Relaxed surfaces of Pd3Hg (P63/mmc)

Miller indices refer to the conventional cell with roughly a = 5.7 Å, c = 4.6 Å. A slab's termination, or an adsorbate's site, needn't be the most stable one. Unless it was free, the lattice is the bulk crystal's, which may come from another functional.

A (10-10) slab (4 Hg and 12 Pd atoms), relaxed in RPBE:
16
Lattice="4.7535 0 0 0 5.7733 0 0 0 22.613" pbc="T T F"
Hg 3.565 0 7.077
Pd 3.565 2.887 7.325
Pd 1.188 1.46 7.934
Pd 1.188 4.313 7.934
Pd 3.565 1.45 9.669
Pd 3.565 4.324 9.669
Hg 1.188 0 10.436
Pd 1.188 2.887 10.425
Pd 3.565 0 12.188
Hg 3.565 2.887 12.177
Pd 1.188 1.437 12.944
Pd 1.188 4.336 12.944
Pd 3.565 1.427 14.679
Pd 3.565 4.347 14.679
Pd 1.188 0 15.288
Hg 1.188 2.887 15.536

A (10-10) slab with O added as an adsorbate (8 Hg, 1 O and 24 Pd atoms), relaxed in RPBE with the first 16 atoms held:
33
Lattice="4.7535 5.7733 0 -4.7535 5.7733 0 0 0 22.613" pbc="T T F"
Hg -1.188 5.773 5.827
Hg 3.565 5.773 5.827
Pd -1.188 2.887 6.075
Pd -1.188 8.66 6.075
Pd 1.188 1.46 6.684
Pd 1.188 4.313 6.684
Pd 1.188 7.233 6.684
Pd 1.188 10.087 6.684
Pd -1.188 1.45 8.419
Pd -1.188 4.324 8.419
Pd -1.188 7.223 8.419
Pd -1.188 10.097 8.419
Pd 1.188 2.887 9.175
Hg -3.565 5.773 9.186
Hg 1.188 5.773 9.186
Pd 1.188 8.66 9.175
Hg -1.181 2.897 10.933
Pd 3.563 5.773 10.912
Hg -1.181 8.65 10.933
Pd -1.187 5.773 10.966
Pd 1.194 4.334 11.671
Pd -3.554 4.353 11.707
Pd -3.554 7.193 11.707
Pd 1.194 7.213 11.671
Pd -1.154 1.413 13.394
Pd -1.154 10.133 13.394
Pd -1.164 4.292 13.524
Pd -1.164 7.255 13.524
Pd 1.277 5.773 14.026
Hg 1.196 2.925 14.249
Pd -3.61 5.773 14.153
Hg 1.196 8.621 14.249
O -1.665 5.773 14.792

A (10-10) slab with O added as an adsorbate (8 Hg, 1 O and 24 Pd atoms), relaxed in RPBE with the first 16 atoms held:
33
Lattice="4.7535 5.7733 0 -4.7535 5.7733 0 0 0 22.613" pbc="T T F"
Hg -1.188 5.773 5.827
Hg 3.565 5.773 5.827
Pd -1.188 2.887 6.075
Pd -1.188 8.66 6.075
Pd 1.188 1.46 6.684
Pd 1.188 4.313 6.684
Pd 1.188 7.233 6.684
Pd 1.188 10.087 6.684
Pd -1.188 1.45 8.419
Pd -1.188 4.324 8.419
Pd -1.188 7.223 8.419
Pd -1.188 10.097 8.419
Pd 1.188 2.887 9.175
Hg -3.565 5.773 9.186
Hg 1.188 5.773 9.186
Pd 1.188 8.66 9.175
Hg -1.188 2.885 10.923
Pd 3.565 5.773 10.902
Hg -1.188 8.661 10.923
Pd -1.188 5.773 10.957
Pd -3.568 4.35 11.7
Pd 1.192 4.35 11.7
Pd -3.568 7.196 11.7
Pd 1.192 7.196 11.7
Pd 3.565 4.391 13.395
Pd 3.565 7.155 13.395
Pd -1.188 4.214 13.471
Pd -1.188 7.332 13.471
Pd -3.518 5.773 14.132
Pd 1.141 5.773 14.132
Hg 1.188 2.886 14.256
Hg 1.189 8.66 14.256
O -1.188 5.773 14.719

A (10-10) slab with OH added as an adsorbate (1 H, 8 Hg, 1 O and 24 Pd atoms), relaxed in RPBE with the first 16 atoms held:
34
Lattice="4.7535 5.7733 0 -4.7535 5.7733 0 0 0 22.613" pbc="T T F"
Hg -1.188 5.773 5.827
Hg 3.565 5.773 5.827
Pd -1.188 2.887 6.075
Pd -1.188 8.66 6.075
Pd 1.188 1.46 6.684
Pd 1.188 4.313 6.684
Pd 1.188 7.233 6.684
Pd 1.188 10.087 6.684
Pd -1.188 1.45 8.419
Pd -1.188 4.324 8.419
Pd -1.188 7.223 8.419
Pd -1.188 10.097 8.419
Pd 1.188 2.887 9.175
Hg -3.565 5.773 9.186
Hg 1.188 5.773 9.186
Pd 1.188 8.66 9.175
Hg -1.185 2.874 10.913
Pd -1.193 5.762 10.923
Pd 3.57 5.759 10.924
Hg -1.192 8.648 10.915
Pd 1.187 4.313 11.698
Pd -3.564 4.355 11.741
Pd -3.566 7.194 11.738
Pd 1.19 7.223 11.677
Pd -1.204 4.311 13.398
Pd -1.191 7.161 13.384
Pd 3.561 7.16 13.384
Pd -1.186 10.081 13.405
Pd 1.181 5.773 14.031
Pd -3.575 5.679 14.089
Hg 1.186 2.983 14.321
Hg 1.184 8.595 14.292
O -3.609 6.863 15.827
H 0.237 1.032 16.18

A (10-10) slab with OH added as an adsorbate (1 H, 8 Hg, 1 O and 24 Pd atoms), relaxed in RPBE with the first 16 atoms held:
34
Lattice="4.7535 5.7733 0 -4.7535 5.7733 0 0 0 22.613" pbc="T T F"
Hg -1.188 5.773 5.827
Hg 3.565 5.773 5.827
Pd -1.188 2.887 6.075
Pd -1.188 8.66 6.075
Pd 1.188 1.46 6.684
Pd 1.188 4.313 6.684
Pd 1.188 7.233 6.684
Pd 1.188 10.087 6.684
Pd -1.188 1.45 8.419
Pd -1.188 4.324 8.419
Pd -1.188 7.223 8.419
Pd -1.188 10.097 8.419
Pd 1.188 2.887 9.175
Hg -3.565 5.773 9.186
Hg 1.188 5.773 9.186
Pd 1.188 8.66 9.175
Pd -1.187 5.767 10.922
Pd 3.57 5.798 10.944
Hg -1.197 8.65 10.901
Hg -1.19 2.873 10.958
Pd 1.184 4.336 11.66
Pd -3.561 4.356 11.714
Pd -3.576 7.183 11.739
Pd 1.192 7.23 11.689
Pd -1.245 4.372 13.42
Pd -1.237 7.189 13.401
Pd -1.195 10.074 13.355
Pd 3.503 7.173 13.546
Pd 1.101 5.773 14.019
Hg 1.231 2.972 14.221
Pd -3.586 5.671 14.172
Hg 1.13 8.625 14.29
O -0.35 0.792 15.43
H 3.828 5.851 15.762

A (10-10) slab with OH added as an adsorbate (1 H, 8 Hg, 1 O and 24 Pd atoms), relaxed in RPBE with the first 16 atoms held:
34
Lattice="4.7535 5.7733 0 -4.7535 5.7733 0 0 0 22.613" pbc="T T F"
Hg -1.188 5.773 5.827
Hg 3.565 5.773 5.827
Pd -1.188 2.887 6.075
Pd -1.188 8.66 6.075
Pd 1.188 1.46 6.684
Pd 1.188 4.313 6.684
Pd 1.188 7.233 6.684
Pd 1.188 10.087 6.684
Pd -1.188 1.45 8.419
Pd -1.188 4.324 8.419
Pd -1.188 7.223 8.419
Pd -1.188 10.097 8.419
Pd 1.188 2.887 9.175
Hg -3.565 5.773 9.186
Hg 1.188 5.773 9.186
Pd 1.188 8.66 9.175
Hg -1.189 2.886 10.924
Pd -1.191 5.773 10.935
Pd 3.568 5.773 10.939
Hg -1.189 8.66 10.924
Pd 1.188 4.323 11.681
Pd -3.564 4.372 11.736
Pd -3.564 7.175 11.736
Pd 1.188 7.223 11.681
Pd -1.178 1.43 13.419
Pd -1.211 4.345 13.414
Pd 3.575 4.343 13.419
Pd -1.211 7.201 13.414
Pd 1.179 5.773 14.026
Pd -3.598 5.773 14.155
Hg 1.183 2.935 14.266
Hg 1.183 8.611 14.266
O -3.605 5.773 16.147
H -4.536 5.773 16.438
